Relaxed surfaces of Si2AgAs3 (Cmc21)

Miller indices refer to the conventional cell with roughly a = 11.7 Å, b = 6.8 Å, c = 6.5 Å. A slab's termination, or an adsorbate's site, needn't be the most stable one. Unless it was free, the lattice is the bulk crystal's, which may come from another functional.

A (110) slab (4 Ag, 12 As and 8 Si atoms), relaxed in r2SCAN with the first 8 atoms held:
24
Lattice="6.5234 0 0 0 6.8683 0 0 0 24.4249" pbc="T T F"
As 5.874 5.729 11.063
Si 6.521 1.085 11.169
Ag 3.323 5.644 11.209
As 2.41 1.189 11.256
As 5.672 2.064 13.169
Ag 0.061 4.477 13.216
Si 3.259 2.168 13.256
As 2.612 4.392 13.362
As 5.609 5.28 7.099
As 2.725 1.012 7.338
Ag 0.258 0.594 7.761
Si 3.628 5.897 8.075
Si 6.449 4.558 9.137
As 2.314 4.342 9.154
Si 3.255 2.188 9.268
As 5.673 2.311 9.33
As 2.411 0.942 15.094
Si 6.516 1.065 15.157
Si 3.188 5.563 15.288
As 5.576 5.779 15.271
Si 0.367 4.224 16.35
Ag 3.519 2.659 16.664
As 5.987 2.241 17.087
As 2.347 4.842 17.326

A (010) slab (6 Ag, 18 As and 12 Si atoms), relaxed in r2SCAN with the first 12 atoms held:
36
Lattice="6.5234 0 0 0 11.8752 0 0 0 22.5644" pbc="T T F"
Ag 0.061 0 10.716
As 2.41 3.828 10.675
Si 6.521 3.961 10.652
Si 6.521 7.914 10.652
As 2.41 8.048 10.675
As 2.612 0 10.885
As 5.874 5.938 11.679
Ag 3.323 5.938 11.848
Si 3.259 1.976 11.912
As 5.672 2.11 11.889
As 5.672 9.765 11.889
Si 3.259 9.899 11.912
As 2.499 2.169 6.99
As 2.499 9.707 6.99
As 2.914 5.938 7.244
Ag 0.453 5.938 7.811
Si 0.469 1.859 7.931
Si 0.469 10.016 7.931
As 5.691 0 8.021
Ag 3.099 0 8.362
As 5.703 3.786 8.441
Si 3.222 3.919 8.421
Si 3.222 7.957 8.421
As 5.703 8.089 8.441
Si 6.484 2.019 14.143
As 2.441 2.151 14.123
As 2.441 9.724 14.123
Si 6.484 9.856 14.143
Ag 6.361 5.938 14.202
As 2.429 5.938 14.543
Si 3.731 4.079 14.634
Si 3.731 7.796 14.634
Ag 3.714 0 14.753
As 6.176 0 15.32
As 5.76 3.769 15.574
As 5.76 8.106 15.574

A (310) slab (6 Ag, 18 As and 12 Si atoms), relaxed in r2SCAN with the first 12 atoms held:
36
Lattice="6.5234 0 0 0 11.938 0 0 0 22.6083" pbc="T T F"
As 5.672 5.786 10.634
As 5.874 10.013 10.643
Ag 3.323 9.866 10.727
Si 3.259 1.851 10.757
Si 3.259 5.833 10.761
As 5.672 1.937 10.861
As 2.41 3.844 11.747
Si 6.521 11.887 11.847
Si 6.521 3.931 11.852
Ag 0.061 7.853 11.881
As 2.612 7.706 11.965
As 2.41 11.933 11.974
As 6.387 4.258 6.819
As 5.686 11.783 7.227
As 5.602 7.947 7.504
As 2.331 9.889 7.698
Ag 4.067 3.798 7.812
Ag 6.455 2.148 8.338
Si 3.672 11.748 8.283
Si 0.001 5.884 8.375
Si 0.03 9.955 8.387
As 2.54 1.82 8.534
As 2.479 6.005 8.533
Si 3.547 8.129 8.679
Si 0.285 9.59 13.929
As 5.802 3.961 14.074
As 5.74 11.714 14.075
Si 3.292 7.764 14.221
Si 3.262 11.836 14.234
Ag 3.193 3.634 14.27
Si 0.41 5.971 14.326
Ag 0.806 1.983 14.796
As 5.592 7.831 14.91
As 2.341 9.772 15.104
As 2.425 5.937 15.381
As 3.125 1.524 15.79
